Relaxed surfaces of K2PdBi2 (Cmcm)

Miller indices refer to the conventional cell with roughly a = 7.2 Å, b = 15.0 Å, c = 6.6 Å. A slab's termination, or an adsorbate's site, needn't be the most stable one. Unless it was free, the lattice is the bulk crystal's, which may come from another functional.

A (010) slab (8 Bi, 8 K and 4 Pd atoms), relaxed in r2SCAN+rVV10:
20
Lattice="6.4389 0 0 0 7.0697 0 0 0 28.4496" pbc="T T F"
K 4.829 0 7.736
Bi 1.61 1.493 8.881
Bi 1.61 5.576 8.881
K 4.829 3.535 9.364
Pd 3.23 0 10.544
Pd 6.428 0 10.544
K 1.61 3.535 12.033
Bi 4.829 1.477 12.241
Bi 4.829 5.592 12.241
K 1.61 0 13.326
K 4.829 3.535 15.124
Bi 1.61 2.058 16.208
Bi 1.61 5.012 16.208
K 4.829 0 16.417
Pd 0.011 3.535 17.905
Pd 3.209 3.535 17.905
K 1.61 0 19.086
Bi 4.829 2.041 19.568
Bi 4.829 5.028 19.568
K 1.61 3.535 20.714

A (110) slab (8 Bi, 8 K and 4 Pd atoms), relaxed in r2SCAN+rVV10:
20
Lattice="6.4389 0 0 0 8.1322 0 0 0 27.0345" pbc="T T F"
K 1.61 0.402 8.184
Bi 1.61 4.039 8.309
K 4.829 5.533 8.884
Bi 4.829 1.216 9.552
Pd 0.027 3.236 10.425
Pd 3.193 3.236 10.425
Bi 1.61 5.407 10.954
K 1.61 0.714 11.692
Bi 4.829 2.202 12.373
K 4.829 5.809 12.841
K 1.61 3.41 14.194
Bi 1.61 7.017 14.661
K 4.829 0.373 15.342
Bi 4.829 3.812 16.081
Pd 3.246 5.983 16.609
Pd 6.412 5.983 16.609
Bi 1.61 8.003 17.483
K 1.61 3.686 18.15
Bi 4.829 5.18 18.725
K 4.829 0.685 18.85

A (100) slab (12 Bi, 12 K and 6 Pd atoms), relaxed in r2SCAN+rVV10:
30
Lattice="6.4389 0 0 0 14.6476 0 0 0 25.6173" pbc="T T F"
Bi 1.61 1.261 7.854
Bi 4.829 13.387 7.854
K 4.829 2.626 8.887
K 1.61 12.022 8.887
K 1.61 5.5 9.548
K 4.829 9.147 9.548
Pd 0 0 9.689
Pd 3.219 0 9.689
Bi 1.61 1.896 10.813
Bi 4.829 12.751 10.813
Bi 4.829 5.695 11.294
Bi 1.61 8.953 11.294
K 4.829 1.324 12.809
K 1.61 4.592 12.809
Pd 0 7.324 12.809
Pd 3.219 7.324 12.809
K 4.829 10.056 12.809
K 1.61 13.323 12.809
Bi 4.829 5.695 14.324
Bi 1.61 8.953 14.324
Bi 1.61 1.896 14.805
Bi 4.829 12.751 14.805
Pd 0 0 15.929
Pd 3.219 0 15.929
K 1.61 5.5 16.069
K 4.829 9.147 16.069
K 4.829 2.626 16.731
K 1.61 12.022 16.731
Bi 1.61 1.261 17.763
Bi 4.829 13.387 17.763

A (130) slab (12 Bi, 12 K and 6 Pd atoms), relaxed in r2SCAN+rVV10 with the first 12 atoms held:
30
Lattice="6.4389 0 0 0 12.8877 0 0 0 29.0856" pbc="T T F"
K 4.829 6.145 12.708
Bi 1.61 4.27 12.795
Bi 4.829 11.928 13.184
K 1.61 10.053 13.27
K 1.61 0.832 14.181
Bi 1.61 6.728 14.493
Pd 0 4.564 14.998
Pd 3.219 4.564 14.998
Bi 4.829 2.399 15.503
K 4.829 8.296 15.815
K 4.829 11.962 16.726
Bi 1.61 10.087 16.813
K 4.829 9.728 8.136
K 4.829 0.504 8.742
Bi 1.61 11.237 8.746
Bi 1.61 0.868 10.433
K 1.61 7.792 10.649
Pd 3.246 11.618 10.96
Pd 6.412 11.618 10.96
Bi 4.829 9.412 11.549
K 4.829 2.449 12.029
Bi 4.829 4.851 17.206
K 1.61 2.76 17.532
K 1.61 6.791 18.217
Pd 3.277 9.914 18.904
Pd 6.381 9.914 18.904
Bi 1.61 12.114 19.053
Bi 4.829 7.879 19.889
Bi 4.829 10.758 20.955
K 1.61 9.22 21.655
